Relaxed structures: amorphous SiO2/HfO2 with an oxide layer of 75% Be and 25% Mo

Each slab has the added oxide between SiO2 below and HfO2 above. Learned potentials melted, quenched and relaxed it. DFT then relaxed only its middle, for up to 12 steps.

A slab (Be6Hf24Mo2O108Si24), relaxed in r2SCAN:
164
Lattice="10.5 0 0 0 10.5 0 0 0 28" pbc="T T F"
O 8.34 2.939 5.043
O 9.342 5.638 5.283
O 2.795 9.296 5.473
O 4.373 0.968 5.631
O 0.444 3.66 5.641
O 0.24 7.899 5.607
Si 9.357 4.074 5.729
O 2.63 5.498 5.748
O 7.881 7.636 6.004
O 5.598 9.187 6.053
O 2.979 3.093 6.248
O 5.832 3.13 6.172
Si 9.432 7.019 6.15
Si 4.148 9.952 6.179
O 5.072 6.774 6.341
Si 1.552 8.604 6.346
Si 1.805 4.212 6.373
Si 4.413 2.364 6.48
Si 7.42 2.819 6.451
Si 6.339 7.835 6.618
Si 3.541 6.37 6.796
O 8.438 3.956 7.127
O 2.469 7.542 7.211
O 0.802 9.751 7.21
O 7.462 1.465 7.385
O 9.897 6.681 7.69
O 1.189 4.68 7.83
O 3.784 10.035 7.771
O 4.423 2.023 8.068
O 3.766 5.393 8.071
O 6.7 7.83 8.195
Si 0.62 0.262 8.449
O 9.77 1.144 8.435
O 1.883 1.278 8.45
Si 3.447 0.871 8.633
Si 0.252 5.694 8.691
Si 8.202 1.289 8.839
O 7.974 2.741 9.556
O 9.816 4.71 9.578
Si 4.435 5.285 9.594
O 1.014 6.672 9.71
O 7.764 0.118 9.821
Si 6.503 7.722 9.76
O 0.491 9.954 9.849
O 5.503 6.457 9.93
O 5.044 3.827 10.019
O 3.626 0.362 10.166
O 2.951 8.286 10.272
O 7.991 7.478 10.364
O 5.897 9.093 10.41
Si 8.735 3.868 10.472
O 3.217 5.592 10.614
Si 2.266 6.881 10.679
O 7.716 5.031 11.042
Si 6.651 10.428 10.997
O 5.825 1.344 11.077
Si 3.232 9.632 11.157
Si 5.139 2.81 11.301
Si 0.39 9.989 11.456
Si 8.249 6.448 11.595
O 9.215 3.108 11.767
O 1.193 2.4 11.921
Be 10.248 2.103 12.035
O 3.719 2.774 12.016
O 10.293 8.591 11.976
O 1.907 10.102 11.981
O 9.877 0.54 12.171
O 9.755 6.173 12.162
O 1.839 6.998 12.267
O 4.218 9.177 12.345
O 6.12 3.51 12.447
O 7.323 10.054 12.436
Si 0.29 7.267 12.735
O 7.439 7.176 12.8
Si 2.334 2.865 12.888
Be 8.724 10.485 13.192
Be 7.334 8.72 13.43
O 2.079 4.303 13.647
O 5.141 5.948 13.562
Hf 4.149 7.997 13.922
Be 6.507 6.779 14.005
Mo 5.869 4.26 14.073
O 2.547 1.822 14.155
O 8.737 9.13 14.183
O 8.685 1.188 14.349
O 0.345 7.332 14.356
O 6.032 8.278 14.379
O 4.494 3.501 14.748
Be 2.935 0.501 14.911
O 7.057 5.645 14.935
O 3.048 9.444 14.878
O 7.195 3.313 14.968
O 3.121 6.866 15.326
Hf 1.618 5.219 15.369
Be 3.205 2.621 15.467
O 10.206 4.685 15.517
O 6.226 0.759 15.721
Hf 9.747 8.398 15.724
Mo 7.912 1.252 15.904
Hf 8.384 4.662 16.138
O 3.45 1.219 16.189
O 2.483 3.719 16.39
O 8.738 6.913 16.623
O 8.631 10.165 16.639
Hf 2.535 8.373 16.663
O 0.764 9.513 16.659
O 8.492 2.638 16.893
O 1.132 6.721 16.873
O 5.072 2.879 17.214
Hf 4.89 0.625 17.406
O 4.119 9.31 17.449
O 7.283 4.908 17.971
O 6.83 1.054 18.3
Hf 3.022 3.16 18.386
O 1.879 1.432 18.509
Hf 8.118 6.739 18.573
O 6.97 8.365 18.619
Hf 6.16 3.288 18.704
O 1.9 8.374 18.723
Hf 8.054 10.027 18.671
Hf 0.954 10.281 18.707
O 1.942 4.747 18.84
Hf 1.058 6.426 18.861
O 9.714 0.747 19.03
O 9.751 5.478 18.983
O 4.432 1.578 19.149
O 4.616 4.473 19.139
O 9.588 8.356 19.055
O 2.973 3.091 20.723
O 8.225 3.091 20.713
O 2.975 6.59 20.724
O 8.226 6.59 20.713
O 2.973 10.093 20.724
O 8.224 10.092 20.713
O 0.252 3.088 20.913
O 5.499 3.087 20.918
O 0.253 6.588 20.911
O 5.5 6.586 20.916
O 0.251 10.086 20.914
O 5.499 10.087 20.918
Hf 4.386 1.337 21.21
Hf 9.639 1.337 21.198
Hf 4.386 4.836 21.209
Hf 9.638 4.837 21.198
Hf 4.388 8.336 21.208
Hf 9.639 8.336 21.197
Hf 1.721 3.086 22.306
Hf 6.976 3.086 22.3
Hf 1.721 6.586 22.305
Hf 6.975 6.585 22.299
Hf 1.722 10.086 22.306
Hf 6.976 10.085 22.3
O 0.575 1.337 22.726
O 3.016 1.34 22.682
O 5.829 1.336 22.731
O 8.269 1.339 22.67
O 0.574 4.838 22.727
O 3.016 4.837 22.681
O 5.828 4.836 22.731
O 8.268 4.839 22.668
O 0.574 8.335 22.728
O 3.016 8.339 22.68
O 5.828 8.335 22.731
O 8.268 8.338 22.667

A slab (Be6Hf24Mo2O108Si24), relaxed in r2SCAN:
164
Lattice="10.5 0 0 0 10.5 0 0 0 28" pbc="T T F"
O 9.453 3.037 5.048
O 6.88 1.986 5.059
O 0.9 5.006 5.152
O 8.8 5.603 5.273
O 7.811 8.13 5.294
O 8.746 0.333 5.432
O 3.539 5.602 5.45
Si 8.409 1.913 5.635
O 6.226 5.941 5.552
O 4.389 0.881 5.711
Si 9.922 4.499 5.669
O 1.839 7.519 5.663
O 4.967 3.49 5.758
Si 2.026 5.938 5.916
Si 7.684 6.596 5.895
Si 5.539 1.998 5.982
O 10.185 8.838 5.981
Si 8.664 9.329 6.042
O 2.057 10.131 5.963
Si 4.941 5.082 6.068
Si 1.22 8.806 6.405
Si 3.386 0.126 6.753
O 8.416 2.32 7.206
O 10.035 4.465 7.297
O 3.985 9.291 7.439
O 5.978 1.661 7.527
O 1.813 5.718 7.517
O 7.998 6.759 7.51
O 8.048 9.364 7.562
O 4.933 5.23 7.672
O 3.024 1.074 7.996
O 1.264 8.725 8.027
O 1.68 3.224 8.095
Si 0.859 4.606 8.211
O 5.887 7.891 8.221
Si 7.259 2.281 8.321
Si 7.469 8.053 8.362
Si 4.512 8.521 8.74
Si 2.76 2.348 8.904
O 6.708 3.692 8.944
Si 5.199 4.337 8.989
O 10.287 0.087 9.056
O 4.133 3.141 9.121
O 3.65 7.366 9.399
Si 0.709 9.274 9.405
O 7.891 1.468 9.539
O 0.319 4.719 9.734
O 7.784 7.98 9.917
O 4.904 9.596 9.961
Si 9.229 0.775 10.081
O 10.289 8.211 10.218
O 2.201 1.881 10.338
O 4.98 5.266 10.282
O 1.926 9.565 10.41
Si 3.863 6.384 10.686
O 10.065 1.871 10.905
O 2.365 5.969 10.985
Si 8.861 8.574 10.957
O 8.713 10.165 11.101
Si 0.138 4.544 11.324
Si 1.093 1.877 11.501
Si 5.105 10.029 11.543
O 9.025 4.358 11.715
O 5.576 1.044 11.769
Be 1.456 6.876 11.785
Be 7.889 3.485 12.034
Si 2.124 9.637 12.034
O 1.029 3.403 12.086
O 0.222 5.98 12.086
O 4.418 7.024 12.06
O 6.093 8.922 12.285
O 3.672 9.859 12.328
O 1.326 0.555 12.432
O 8.736 7.998 12.4
Be 5.442 2.361 12.509
O 6.621 3.393 12.727
O 1.628 8.193 12.673
O 6.786 6.225 12.89
Si 5.704 7.471 12.94
Hf 8.907 6.205 13.109
O 4.075 2.957 13.186
O 2.474 5.29 13.707
Be 6.689 4.719 13.793
Mo 3.666 4.134 14.463
O 8.189 4.847 14.48
O 10.087 6.885 14.515
O 5.346 7.61 14.528
O 5.322 4.722 14.658
Hf 1.635 6.855 14.816
O 8.129 1.986 15.477
O 2.822 8.369 15.69
O 3.051 3.086 15.792
Be 4.194 7.368 15.761
Be 6.389 7.461 15.771
O 3.298 5.994 15.915
O 7.817 7.13 15.957
O 0.768 5.556 16.058
Hf 9.116 5.735 16.152
O 5.349 7.471 16.887
Mo 7.712 2.279 17.071
O 6.242 3.372 17.122
O 8.796 3.935 17.195
O 1.51 0.446 17.45
O 6.894 0.669 17.435
O 0.897 7.617 17.377
O 1.006 3.769 17.585
Hf 2.406 9.022 17.608
Hf 2.116 5.645 17.652
Hf 2.415 2.333 17.754
O 3.429 4.241 18.298
O 9.264 5.979 18.306
O 4.174 9.585 18.296
O 4.155 1.854 18.549
O 9.201 1.933 18.452
O 3.209 7.21 18.502
O 9.283 9.331 18.667
Hf 10.07 4.001 18.845
Hf 5.57 0.396 18.927
Hf 10.461 0.389 18.937
Hf 5.279 3.802 18.888
Hf 5.16 7.55 18.85
Hf 10.198 7.621 18.968
O 6.003 5.681 19.298
O 1.186 2.133 19.448
O 0.995 5.648 19.422
O 1.251 9.195 19.433
O 6.493 2.244 19.505
O 6.385 9.087 19.471
O 5.166 0.424 21.066
O 10.415 0.422 21.063
O 5.165 3.922 21.067
O 10.414 3.917 21.058
O 5.165 7.422 21.066
O 10.412 7.42 21.059
O 2.445 0.421 21.257
O 7.695 0.426 21.261
O 2.445 3.923 21.254
O 7.693 3.924 21.26
O 2.444 7.421 21.258
O 7.694 7.425 21.266
Hf 1.33 2.171 21.539
Hf 6.579 2.174 21.55
Hf 1.332 5.67 21.541
Hf 1.332 9.171 21.542
Hf 6.582 9.175 21.549
Hf 6.582 5.674 21.551
Hf 3.917 0.421 22.649
Hf 9.169 0.424 22.649
Hf 3.915 3.921 22.649
Hf 9.169 3.921 22.647
Hf 9.172 7.422 22.65
Hf 3.918 7.42 22.65
O 5.215 2.171 23.026
O 10.467 2.172 23.019
O 5.216 5.673 23.025
O 10.467 5.67 23.015
O 5.216 9.171 23.022
O 10.468 9.167 23.018
O 2.772 2.174 23.065
O 8.024 2.175 23.074
O 2.773 5.671 23.071
O 8.026 5.672 23.076
O 2.773 9.172 23.072
O 8.026 9.178 23.076

A slab (Be6Hf24Mo2O108Si24), relaxed in r2SCAN:
164
Lattice="10.5 0 0 0 10.5 0 0 0 29" pbc="T T F"
O 8.882 0.385 5.295
O 0.942 1.291 5.388
O 3.593 0.827 5.522
O 0.524 9.231 5.518
O 6.196 0.616 5.607
O 0.556 6.672 5.749
Si 10.387 0.167 5.875
O 2.601 3.229 6.03
Si 7.65 1.052 6.141
Si 2.325 1.642 6.131
O 7.774 2.646 6.088
O 9.667 4.363 6.246
O 2.803 8.039 6.254
O 5.389 7.23 6.437
Si 1.197 8.036 6.37
Si 4.857 0.524 6.506
O 7.023 5.058 6.511
O 4.294 5.002 6.842
Si 0.125 5.529 6.816
Si 8.195 3.984 6.867
Si 5.708 5.776 7.099
Si 4.173 8.086 7.115
Si 2.924 4.26 7.245
O 4.696 9.592 7.207
O 10.269 0.291 7.485
O 1.544 5.079 7.476
O 7.701 0.554 7.693
O 2.305 1.253 7.734
O 4.858 1.587 7.764
O 9.619 6.216 7.91
O 0.794 8.129 7.968
O 8.791 8.791 8.39
Si 8.999 10.402 8.395
O 8.339 3.732 8.464
Si 3.509 1.893 8.641
O 3.883 7.493 8.608
Si 9.894 7.629 8.646
O 3.242 3.494 8.65
O 5.988 5.991 8.686
Si 4.878 6.796 9.641
O 9.12 0.34 9.966
O 3.79 1.377 10.13
Si 8.598 3.653 10.059
O 10.214 7.085 10.139
O 5.516 8.059 10.401
O 7.716 2.376 10.579
O 10.116 3.413 10.556
O 3.928 5.953 10.637
O 8.264 5.14 10.709
O 8.037 7.817 10.87
Si 8.988 6.552 11.03
Si 8.031 0.843 11.085
O 6.884 10.163 11.192
O 1.532 5.011 11.312
O 1.752 2.306 11.367
Si 6.689 8.542 11.369
Si 2.977 1.277 11.53
Si 0.827 3.588 11.635
O 2.461 10.245 11.563
Si 2.667 6.125 11.684
O 2.021 7.643 11.716
O 6.253 2.47 12.582
O 9.563 6.476 12.592
Si 2.246 9.005 12.573
O 8.472 0.99 12.674
O 6.496 7.864 12.802
O 3.783 1.65 12.889
O 3.214 5.875 13.135
O 0.358 3.493 13.199
O 3.682 8.781 13.375
O 1.135 9.449 13.66
Be 5.701 7.268 13.884
Be 8.731 0.093 14.049
Mo 7.08 2.056 13.975
O 8.772 8.968 13.991
Be 3.952 5.184 14.178
Mo 9.132 7.285 14.162
Be 0.815 0.22 14.44
O 8.356 3.241 14.528
O 5.305 5.9 14.583
O 7.216 0.338 14.751
O 9.905 0.843 14.788
O 1.731 1.465 14.785
Hf 3.636 1.937 14.841
O 7.884 6.19 14.904
Si 4.11 8.997 14.896
Hf 0.096 2.788 15.004
O 3.255 4.014 14.95
O 5.768 2.631 15.142
O 5.603 8.318 15.118
O 4.39 0.046 15.298
O 10.409 7.179 15.304
Be 8.402 4.59 15.466
O 9.913 4.628 15.744
O 3.194 8.088 15.91
Be 10.443 5.914 16.444
Hf 6.159 6.232 16.375
Hf 6.433 9.789 16.628
O 7.324 4.537 16.702
O 3.9 2.523 16.992
O 1.19 3.046 16.957
Hf 2.806 4.354 16.956
O 1.426 5.922 17.015
O 7.143 7.881 16.981
Hf 5.768 3.059 17.25
O 4.787 5.045 17.23
O 1.968 9.873 17.22
O 6.632 1.229 17.26
Si 3.181 8.809 17.387
O 8.567 9.891 17.408
O 4.721 9.262 17.587
O 9.46 6.308 17.78
O 9.188 2.81 18.113
Hf 8.22 1.026 18.606
Hf 8.345 8.101 18.635
Hf 8.444 4.642 18.707
O 2.654 7.983 18.736
Hf 0.747 2.731 18.924
O 2.467 4.559 18.94
Hf 0.911 6.341 18.922
O 6.758 3.133 19.024
O 7.095 6.312 19.038
Hf 1.079 9.949 18.971
O 10.217 0.861 19.149
O 2.226 1.209 19.116
O 10.403 8.224 19.119
O 6.958 9.764 19.141
O 10.406 4.628 19.426
O 4.393 2.859 20.233
O 4.425 6.349 20.256
O 4.374 9.875 20.304
O 7.848 1.187 20.649
O 7.915 4.569 20.697
O 7.912 8.065 20.691
Hf 3.424 1.141 20.771
O 1.867 2.944 20.819
Hf 3.444 4.599 20.789
O 1.92 6.424 20.769
Hf 3.505 8.094 20.819
O 1.935 9.723 20.797
Hf 6.357 2.862 21.07
Hf 6.356 6.366 21.07
Hf 6.357 9.863 21.073
O 5.467 1.113 21.695
O 9.942 2.853 21.726
O 5.468 4.614 21.688
O 9.941 6.359 21.729
O 5.466 8.113 21.697
O 9.941 9.857 21.738
Hf 8.879 1.111 22.443
Hf 8.88 4.612 22.43
Hf 8.879 8.112 22.438
O 2.519 1.109 22.616
O 2.521 4.613 22.614
O 2.523 8.112 22.626
Hf 1.192 2.858 22.663
Hf 1.194 6.36 22.665
Hf 1.194 9.857 22.668
O 7.665 2.861 22.789
O 7.663 6.356 22.785
O 7.662 9.857 22.796
O 0.153 1.112 23.512
O 0.154 4.607 23.503
O 0.152 8.106 23.51

A slab (Be6Hf24Mo2O108Si24), relaxed in r2SCAN:
164
Lattice="10.5 0 0 0 10.5 0 0 0 29" pbc="T T F"
O 8.595 2.858 5.46
O 0.786 3.398 5.636
O 10.207 0.818 5.724
O 5.875 2.416 5.781
O 2.65 5.409 5.798
O 3.262 2.797 5.934
O 3.583 8.041 6.008
O 1.741 9.798 6
Si 10.053 2.413 6.062
O 4.184 0.282 6.22
Si 2.167 3.931 6.339
Si 7.246 3.088 6.361
O 9.866 8.601 6.418
Si 4.482 1.883 6.465
Si 0.245 10.005 6.534
O 7.181 4.684 6.643
O 5.073 6.066 6.572
Si 3.532 6.531 6.612
O 7.477 7.368 6.61
Si 3.209 9.513 6.595
Si 6.567 6.095 7.146
Si 8.673 8.107 7.442
O 10.048 2.59 7.672
O 7.49 2.323 7.77
O 2.063 4.099 7.973
O 4.572 2.184 8.054
O 2.935 6.519 8.132
O 0.291 10.341 8.124
O 3.147 9.309 8.198
O 8.343 9.506 8.237
Si 8.811 2.454 8.692
O 8.938 7.068 8.711
O 6.499 6.269 8.767
Si 2.335 5.307 9.044
Si 9.527 10.202 9.134
O 8.57 4.194 9.306
Si 8.053 5.814 9.36
O 9.011 1.184 9.645
Si 4.552 1.714 9.612
O 4.658 0.088 9.798
O 0.992 5.568 9.812
Si 3.447 9.528 9.768
O 3.577 4.929 10.023
O 3.16 2.039 10.313
O 10.024 9.308 10.332
O 5.864 2.335 10.353
O 3.9 8.213 10.542
O 2.039 10.023 10.675
Be 1.971 1.339 10.866
O 8.172 6.026 11.028
Be 0.653 6 11.188
Si 0.767 9.01 11.325
O 0.844 2.07 11.523
O 0.965 7.458 11.529
Be 8.844 4.461 11.593
Si 3.711 4.875 11.623
O 6.026 7.385 11.747
Si 6.23 3.063 11.754
O 7.75 3.485 11.876
O 5.164 4.263 11.973
O 10.379 4.619 11.969
Si 4.44 7.722 11.993
Si 7.505 7.08 12.211
O 2.434 4.123 12.251
O 3.701 6.331 12.306
Si 0.984 3.404 12.398
O 8.376 8.429 12.353
O 0.233 9.605 12.746
O 5.839 2.054 13.02
O 4.14 8.782 13.163
Si 9.459 8.915 13.468
O 7.73 6.219 13.581
O 3.158 1.391 14.039
O 0.936 2.966 13.98
O 9.856 7.614 14.349
Mo 4.636 2.26 14.399
O 8.796 10.012 14.501
O 6.079 7.982 14.643
O 4.1 3.864 14.747
Be 1.775 1.768 14.794
Si 8.914 6.371 14.792
Si 4.546 8.456 14.768
O 9.616 4.978 14.893
O 0.89 0.408 15.012
Be 6.572 6.636 15.057
O 3.623 7.227 15.265
Mo 9.803 0.535 15.69
O 9.362 2.19 15.717
O 5.868 5.439 15.703
O 4.391 9.728 15.726
O 5.381 1.62 15.848
Hf 0.549 3.989 15.798
O 1.869 5.305 15.893
O 7.97 6.678 16.054
Hf 3.851 5.52 16.208
O 1.831 2.362 16.274
Be 4.975 0.261 16.597
O 9.835 10.479 17.371
Hf 6.77 5.782 17.602
O 4.836 6.562 17.677
O 0.243 3.808 17.854
O 3.422 4.035 17.862
O 5.212 0.4 18.126
O 6.189 3.969 18.095
Hf 1.949 2.617 18.285
O 10.306 7.517 18.326
O 1.81 0.6 18.622
O 6.94 7.541 18.715
O 8.416 5.465 18.966
O 8.54 1.741 19.205
O 3.103 8.813 19.322
Hf 10.191 0.418 19.404
Hf 6.921 0.556 19.442
Hf 4.752 3.873 19.404
Hf 9.681 4.076 19.535
O 3.037 6.271 19.5
Hf 1.486 7.438 19.464
Hf 4.747 7.449 19.47
Hf 8.774 7.586 19.511
Hf 3.727 0.238 19.578
O 8.439 9.636 19.571
O 3.383 2.258 19.679
O 0.463 2.33 19.993
O 5.866 2.125 20.111
O 0.371 5.652 20.104
O 5.598 5.664 20.104
O 5.567 9.425 20.109
O 0.516 9.188 20.151
O 4.385 0.468 21.683
O 9.635 0.474 21.677
O 4.381 3.971 21.681
O 9.63 3.973 21.679
O 4.384 7.471 21.684
O 9.633 7.465 21.681
O 1.661 0.466 21.88
O 6.913 0.468 21.87
O 1.659 3.968 21.884
O 6.908 3.968 21.871
O 1.661 7.462 21.882
O 6.91 7.468 21.872
Hf 0.546 2.217 22.165
Hf 5.795 2.217 22.162
Hf 0.544 5.715 22.171
Hf 5.794 5.718 22.161
Hf 0.548 9.215 22.164
Hf 5.794 9.218 22.165
Hf 3.132 0.465 23.269
Hf 8.382 0.468 23.261
Hf 3.133 3.965 23.27
Hf 8.379 3.967 23.262
Hf 3.132 7.464 23.271
Hf 8.379 7.466 23.263
O 4.425 2.217 23.635
O 9.673 2.22 23.634
O 4.428 5.718 23.638
O 9.674 5.717 23.642
O 4.426 9.22 23.641
O 9.674 9.22 23.631
O 1.983 2.216 23.695
O 7.232 2.217 23.688
O 1.985 5.715 23.702
O 7.232 5.718 23.687
O 1.983 9.214 23.694
O 7.233 9.218 23.689

A slab (Be6Hf24Mo2O108Si24), relaxed in r2SCAN:
164
Lattice="10.5 0 0 0 10.5 0 0 0 28" pbc="T T F"
O 2.804 2.815 5.14
O 8.186 3.61 5.121
O 5.684 2.677 5.288
O 4.209 0.537 5.351
O 9.304 6.249 5.378
O 7.726 0.898 5.505
O 0.268 4.088 5.461
O 0.856 7.983 5.563
Si 4.201 2.12 5.713
Si 7.235 2.443 5.796
Si 9.264 4.665 5.795
O 8.827 8.846 5.804
O 6.186 9.282 5.784
O 3.549 8.567 5.871
Si 1.425 3.113 6.032
Si 9.853 7.605 6.114
Si 4.667 9.713 6.172
Si 7.643 9.903 6.197
O 0.707 1.694 6.426
Si 2.077 8.446 6.546
O 1.689 9.894 7.151
O 4.124 2.274 7.319
O 8.797 4.752 7.349
O 7.365 2.613 7.418
O 1.978 3.761 7.417
Si 0.971 0.713 7.708
O 10.065 7.369 7.74
O 2.145 7.383 7.779
O 4.688 10.034 7.76
O 7.71 10.076 7.808
Si 2.926 2.761 8.286
Si 7.881 3.848 8.336
O 10.11 0.345 8.471
O 1.993 1.491 8.716
Si 0.854 7.152 8.744
O 6.711 4.713 9.021
Si 8.742 10.196 9.025
O 5.978 8.361 9.284
Si 4.941 9.621 9.295
O 8.837 3.273 9.531
O 3.547 3.54 9.534
O 0.864 5.739 9.495
O 8.647 8.667 9.616
O 0.794 8.321 9.883
O 5.573 0.403 10.092
O 8.129 0.618 10.206
Si 7.252 8.155 10.277
O 3.69 9.231 10.263
Si 6.64 5.203 10.575
O 7.356 6.639 10.739
O 5.061 5.303 10.909
Si 3.823 4.253 10.951
Si 6.824 0.235 11.101
Si 0.931 5.404 11.089
Si 8.96 3.457 11.158
O 10.319 4.319 11.435
O 2.451 4.965 11.435
O 7.542 4.235 11.516
Si 0.655 8.291 11.493
O 6.973 9.163 11.53
O 3.13 0.824 11.808
Si 3.328 9.71 11.786
O 0.583 6.741 11.945
O 4.322 3.145 12.003
O 9.128 2.202 12.117
O 9.854 9.09 12.083
O 1.921 9.008 12.156
O 6.727 1.061 12.466
Si 3.537 2.006 12.834
Be 8.185 1.489 13.024
O 4.353 9.307 12.983
O 2.261 2.764 13.474
Si 9.269 9.229 13.572
Be 6.1 1.446 13.926
O 8.636 0.181 13.989
O 4.565 1.466 13.979
O 8.31 8.035 14.058
O 7.312 2.53 14.2
O 2.466 0.275 14.386
O 9.56 3.733 14.358
O 0.106 9.011 14.561
Hf 1.058 3.209 14.887
Hf 4.544 9.805 14.898
O 6.278 0.482 15.336
O 1.163 5.076 15.403
Mo 1.453 9.851 15.411
Be 7.909 0.3 15.493
O 0.412 1.223 15.507
Mo 8.3 3.295 15.513
O 5.79 8.394 15.583
O 2.738 8.673 15.678
Hf 7.666 7.869 15.89
O 7.16 4.596 15.999
O 8.15 1.644 16.422
O 8.419 9.597 16.516
O 2.016 2.884 16.744
O 9.88 3.446 16.835
O 9.032 6.505 16.821
O 4.033 0.118 16.873
O 4.101 6.346 17.015
O 4.867 3.193 17.172
Hf 0.373 5.392 17.154
O 1.094 10.095 17.322
Hf 5.711 1.263 17.409
Hf 5.555 5.122 17.427
Hf 0.442 1.716 17.459
O 1.104 7.205 17.482
O 6.615 7.173 17.786
Be 5.693 8.484 18.055
O 6.41 9.885 18.148
Be 0.609 8.468 18.287
O 1.952 4.922 18.44
Hf 3.151 3.22 18.461
Hf 2.898 6.803 18.537
Hf 2.95 10.263 18.623
Hf 8.332 10.342 18.575
Hf 8.296 6.327 18.697
O 7.139 1.773 18.8
O 7.149 4.642 18.771
O 1.921 1.554 18.86
O 4.411 8.452 18.931
O 9.561 8.566 18.939
O 9.712 1.241 18.979
O 4.417 1.418 19.045
O 4.419 4.927 19.1
O 9.82 5.149 19.056
O 1.901 8.617 19.169
Be 7.496 3.183 19.364
O 3.215 3.224 20.69
O 8.466 3.231 20.693
O 3.221 6.729 20.689
O 8.469 6.728 20.695
O 3.219 10.235 20.694
O 8.47 10.228 20.694
O 0.494 3.229 20.889
O 5.744 3.227 20.887
O 0.497 6.727 20.883
O 5.747 6.729 20.891
O 0.496 10.228 20.891
O 5.748 10.229 20.884
Hf 4.63 1.477 21.177
Hf 9.882 1.478 21.177
Hf 4.633 4.978 21.173
Hf 9.88 4.978 21.178
Hf 4.634 8.48 21.175
Hf 9.882 8.477 21.178
Hf 1.967 3.227 22.277
Hf 7.215 3.227 22.277
Hf 1.968 6.726 22.273
Hf 7.219 6.727 22.28
Hf 1.968 10.228 22.279
Hf 7.217 10.228 22.277
O 8.509 1.48 22.648
O 3.263 4.977 22.643
O 3.262 8.48 22.645
O 0.819 1.479 22.705
O 3.261 1.479 22.653
O 6.068 1.477 22.704
O 0.821 4.981 22.703
O 6.07 4.978 22.702
O 8.512 4.98 22.653
O 0.821 8.475 22.704
O 6.071 8.482 22.705
O 8.512 8.478 22.651

A slab (Be6Hf24Mo2O108Si24), relaxed in r2SCAN:
164
Lattice="10.5 0 0 0 10.5 0 0 0 28" pbc="T T F"
O 7.322 1.73 5.063
O 6.641 9.567 5.143
O 9.236 10.458 5.172
O 7.495 7.1 5.329
O 0.609 8.67 5.288
O 7.77 4.581 5.381
O 1.306 0.767 5.532
Si 7.697 0.242 5.616
O 10.034 6.24 5.595
O 4.83 7.526 5.731
O 2.22 6.694 5.789
Si 0.179 10.134 5.827
Si 6.352 8.117 5.875
O 3.028 2.708 6.002
Si 7.357 3.101 5.97
Si 8.454 5.959 5.971
O 4.219 4.967 6.091
Si 0.727 7.261 6.089
Si 3.73 6.478 6.356
O 5.844 3.1 6.587
Si 1.938 1.7 6.704
Si 4.263 3.494 6.758
O 8.655 2.882 6.898
O 7.672 0.173 7.25
O 0.671 2.4 7.505
O 6.643 8.289 7.458
O 0.143 10.117 7.457
O 8.443 6.073 7.605
O 0.541 7.594 7.689
O 2.887 0.908 7.79
O 3.634 6.554 7.953
Si 9.725 2.888 8.086
Si 7.491 9.409 8.259
O 3.903 3.24 8.35
Si 0.024 8.908 8.537
O 10.012 4.357 8.721
O 8.908 8.778 8.701
Si 3.641 1.72 8.94
O 4.991 0.882 8.984
Si 8.926 5.484 9.047
O 9.394 1.905 9.334
Si 4.056 6.327 9.446
O 6.931 9.998 9.672
O 5.182 5.312 9.841
O 7.771 4.711 9.879
O 9.702 6.581 9.94
O 0.82 9.251 9.879
Si 6.111 0.825 10.116
O 6.775 2.288 10.105
O 2.889 1.66 10.356
O 3.47 6.829 10.804
Si 9.821 1.99 10.91
Si 7.358 3.554 10.954
O 0.694 2.846 11.066
O 9.998 0.467 11.448
Si 0.432 9.601 11.446
Si 2.22 2.567 11.52
Si 9.991 6.715 11.531
O 5.409 0.646 11.555
O 3.16 3.876 11.608
O 8.669 2.865 11.686
Hf 4.554 5.196 11.847
O 10.045 8.305 11.906
O 6.236 4.132 11.984
O 0.917 6.01 11.959
O 8.86 5.893 12.288
O 1.709 9.8 12.372
Si 5.453 0.054 13.036
O 2.116 1.883 13.002
O 5.723 9.017 13.042
Be 2.3 0.269 13.391
Si 1.341 5.692 13.481
O 5.199 6.515 13.497
Be 6.263 7.719 13.456
O 3.007 5.604 13.576
Be 8.496 6.238 13.67
O 6.723 0.912 13.778
O 4.098 0.406 13.882
O 0.816 4.252 14.043
O 7.643 7.46 13.975
Be 1.343 2.681 14.21
O 0.996 6.974 14.39
Si 4.021 6.379 14.625
O 10.455 1.97 14.685
O 9.081 5.68 14.996
O 1.844 10.378 15.001
Hf 9.579 3.718 15.261
O 7.518 3.115 15.377
O 3.379 7.651 15.408
Mo 7.375 0.634 15.474
O 4.826 2.922 15.505
O 7.802 9.48 15.482
O 2.12 2.334 15.62
O 6.765 5.606 15.59
Hf 1.407 8.456 15.599
Be 0.889 1.17 15.739
Hf 3.684 1.244 15.746
O 4.339 5.451 15.93
Hf 8.035 7.331 15.964
Mo 6.113 4.086 16.101
O 10.039 8.121 16.371
O 5.885 0.694 16.468
O 8.697 1.27 16.471
O 6.162 7.802 16.727
O 10.268 3.904 16.991
O 0.567 0.621 17.219
Hf 3.581 6.636 17.502
O 1.86 7.959 17.536
O 3.529 0.498 17.607
O 6.382 4.126 17.817
O 2.368 5.283 17.959
O 8.36 7.222 18.068
Hf 9.053 0.753 18.443
Hf 10.383 7.663 18.371
O 7.468 9.866 18.459
Hf 5.771 0.603 18.628
Hf 0.921 4.088 18.602
Hf 6.514 7.924 18.647
Hf 1.819 0.867 18.74
O 2.311 2.65 18.75
O 7.473 1.974 18.792
O 4.958 6.443 18.886
Be 6.45 3.191 19.146
O 10.394 5.826 19.147
O 10.149 9.504 19.137
O 10.281 2.194 19.188
O 5.075 2.377 19.205
O 5.014 9.307 19.154
O 1.004 0.6 20.774
O 6.253 0.6 20.763
O 1.003 4.098 20.77
O 6.251 4.103 20.764
O 1.005 7.604 20.769
O 6.253 7.599 20.762
O 3.726 0.604 20.956
O 8.979 0.601 20.964
O 3.722 4.101 20.955
O 8.977 4.102 20.963
O 3.727 7.601 20.963
O 8.975 7.604 20.958
Hf 4.842 2.353 21.243
Hf 4.839 5.85 21.245
Hf 10.09 5.854 21.249
Hf 4.842 9.353 21.243
Hf 10.094 2.352 21.255
Hf 10.094 9.351 21.254
Hf 7.506 0.6 22.349
Hf 7.503 4.101 22.35
Hf 7.503 7.601 22.348
Hf 2.26 0.6 22.355
Hf 2.256 4.099 22.353
Hf 2.256 7.601 22.354
O 0.961 2.352 22.731
O 6.21 2.354 22.717
O 0.958 5.855 22.721
O 6.206 5.852 22.72
O 0.964 9.35 22.729
O 6.21 9.352 22.718
O 3.405 2.351 22.772
O 8.651 2.351 22.776
O 3.4 5.847 22.774
O 8.648 5.854 22.773
O 8.652 9.349 22.776
O 3.406 9.354 22.773
